Relaxed surfaces of BaNi3Ge2 (P63/mmc)

Miller indices refer to the conventional cell with roughly a = 4.1 Å, c = 14.8 Å. A slab's termination, or an adsorbate's site, needn't be the most stable one. Unless it was free, the lattice is the bulk crystal's, which may come from another functional.

A (0001) slab (4 Ba, 8 Ge and 12 Ni atoms), relaxed in r2SCAN:
24
Lattice="4.036 0 0 0 6.9905 0 0 0 30.8763" pbc="T T F"
Ba 0 6.981 8.19
Ge 0 2.411 10.282
Ge 2.018 5.737 10.284
Ni 2.018 1.166 10.584
Ni 0 4.674 10.784
Ni 0 0.035 11.652
Ni 2.018 3.467 11.667
Ni 2.018 5.812 12.622
Ni 0 2.343 12.654
Ge 2.018 1.156 12.968
Ge 0 4.664 13.101
Ba 0 0.002 15.43
Ba 2.018 3.497 15.446
Ge 2.018 1.168 17.775
Ge 0 4.651 17.908
Ni 2.018 5.838 18.222
Ni 0 2.317 18.254
Ni 2.018 3.531 19.225
Ni 0 6.963 19.209
Ni 2.018 1.178 20.093
Ni 0 4.662 20.292
Ge 0 2.242 20.592
Ge 2.018 5.906 20.594
Ba 2.018 3.485 22.687

A (0001) slab (2 Ba, 4 Ge and 6 Ni atoms), relaxed in r2SCAN with the first 4 atoms held:
12
Lattice="4.036 0 0 -2.018 3.4952 0 0 0 28.4766" pbc="T T F"
Ba 0 0 13.038
Ge 0 2.33 15.438
Ni 2.018 1.165 15.829
Ni 0 0 16.807
Ge 2.018 1.165 7.848
Ni 0 2.33 8.346
Ni 0 0 9.196
Ni 2.018 1.165 10.186
Ge 0 2.33 10.675
Ni 0 2.33 17.785
Ge 2.018 1.165 18.187
Ba 0 0 20.413

A (11-20) slab (12 Ba, 24 Ge and 36 Ni atoms), relaxed in r2SCAN:
72
Lattice="6.9905 0 0 0 15.0763 0 0 0 25.8899" pbc="T T F"
Ba 6.744 3.769 7.371
Ba 0.247 11.307 7.371
Ge 2.112 1.283 7.922
Ge 2.112 6.255 7.922
Ge 4.878 8.821 7.922
Ge 4.878 13.794 7.922
Ni 4.452 0.937 8.013
Ni 4.452 6.601 8.013
Ni 2.538 8.475 8.013
Ni 2.538 14.14 8.013
Ni 0 0 8.071
Ni 0 7.538 8.071
Ba 3.366 3.769 9.749
Ba 3.624 11.307 9.749
Ge 5.816 1.501 9.795
Ge 5.816 6.037 9.795
Ge 1.175 9.039 9.795
Ge 1.175 13.575 9.795
Ni 3.495 0 10.074
Ni 1.115 0.874 10.052
Ni 1.115 6.664 10.052
Ni 3.495 7.538 10.074
Ni 5.876 8.412 10.052
Ni 5.876 14.202 10.052
Ni 4.777 1.041 11.889
Ge 2.42 1.347 11.944
Ba 0.046 3.769 11.876
Ge 2.42 6.191 11.944
Ni 4.777 6.497 11.889
Ni 2.214 8.58 11.889
Ge 4.57 8.885 11.944
Ba 6.945 11.307 11.876
Ge 4.57 13.729 11.944
Ni 2.214 14.035 11.889
Ni 0 0 12.108
Ni 0 7.538 12.108
Ni 3.495 0 13.782
Ni 3.495 7.538 13.782
Ge 5.915 1.347 13.946
Ge 5.915 6.191 13.946
Ge 1.075 8.885 13.946
Ge 1.075 13.729 13.946
Ni 1.281 1.041 14.001
Ba 3.541 3.769 14.014
Ni 1.281 6.497 14.001
Ni 5.709 8.58 14.001
Ba 3.45 11.307 14.014
Ni 5.709 14.035 14.001
Ni 0 0 15.816
Ni 4.61 0.874 15.837
Ni 4.61 6.664 15.837
Ni 0 7.538 15.816
Ni 2.38 8.412 15.837
Ni 2.38 14.202 15.837
Ge 2.321 1.501 16.095
Ba 6.862 3.769 16.141
Ge 2.321 6.037 16.095
Ge 4.67 9.039 16.095
Ba 0.129 11.307 16.141
Ge 4.67 13.575 16.095
Ni 3.495 0 17.819
Ni 3.495 7.538 17.819
Ni 0.957 0.937 17.877
Ni 0.957 6.601 17.877
Ni 6.034 8.475 17.877
Ni 6.034 14.14 17.877
Ge 5.608 1.283 17.968
Ge 5.608 6.255 17.968
Ge 1.383 8.821 17.968
Ge 1.383 13.794 17.968
Ba 3.249 3.769 18.519
Ba 3.742 11.307 18.519

A (11-22) slab (12 Ba, 24 Ge and 36 Ni atoms), relaxed in r2SCAN:
72
Lattice="6.9905 0 0 0 15.6072 0 0 0 27.496" pbc="T T F"
Ba 0.394 11.631 7.56
Ge 4.784 13.296 8.543
Ge 5.55 5.746 8.664
Ni 0.868 6.121 8.792
Ni 2.476 13.622 8.794
Ni 6.976 14.53 9.035
Ni 3.431 6.903 9.135
Ge 2.141 0.221 9.159
Ba 6.75 2.622 9.182
Ge 1.254 8.301 9.215
Ni 4.464 15.424 9.224
Ni 5.942 7.871 9.351
Ba 3.735 10.356 9.611
Ge 2.186 4.961 10.247
Ge 1.228 12.646 10.492
Ni 5.86 13.065 10.647
Ni 4.489 5.336 10.697
Ni 6.853 6.27 11.006
Ni 3.509 13.962 10.987
Ni 1.151 14.934 11.119
Ge 5.795 15.413 11.119
Ni 2.194 7.19 11.17
Ge 4.588 7.617 11.299
Ba 3.41 2.173 11.557
Ba 0.001 9.89 11.828
Ge 5.906 4.339 12.257
Ni 1.221 4.712 12.377
Ge 4.581 12.174 12.404
Ni 2.265 12.522 12.584
Ni 0.002 13.477 12.823
Ni 3.385 5.804 12.892
Ni 4.763 14.476 13.038
Ge 2.433 14.849 13.072
Ni 5.699 6.578 13.152
Ge 1.053 6.961 13.206
Ba 0.064 1.563 13.64
Ba 3.431 9.348 13.856
Ge 2.442 3.95 14.29
Ni 4.787 4.333 14.344
Ge 1.062 11.669 14.424
Ni 5.723 12.042 14.458
Ni 0.11 5.107 14.604
Ni 3.493 13.041 14.673
Ni 1.23 13.996 14.912
Ni 2.274 6.199 15.119
Ge 5.904 14.344 15.092
Ge 4.58 6.572 15.239
Ba 3.494 1.021 15.668
Ba 0.085 8.737 15.939
Ge 5.897 3.294 16.197
Ni 1.301 3.721 16.326
Ge 4.691 11.105 16.377
Ni 2.344 11.584 16.377
Ni 3.633 4.641 16.49
Ni 6.976 12.556 16.509
Ni 5.997 5.574 16.799
Ni 4.626 13.453 16.849
Ge 2.267 13.872 17.004
Ge 1.309 5.95 17.249
Ba 6.751 0.555 17.885
Ni 4.544 3.039 18.145
Ge 2.241 2.609 18.281
Ba 3.735 8.289 18.314
Ge 1.355 10.69 18.337
Ni 6.022 11.094 18.272
Ni 0.064 4.008 18.361
Ni 3.51 11.988 18.461
Ni 2.627 4.79 18.704
Ni 1.019 12.896 18.702
Ge 4.936 5.165 18.832
Ge 5.702 13.222 18.953
Ba 3.101 14.887 19.936
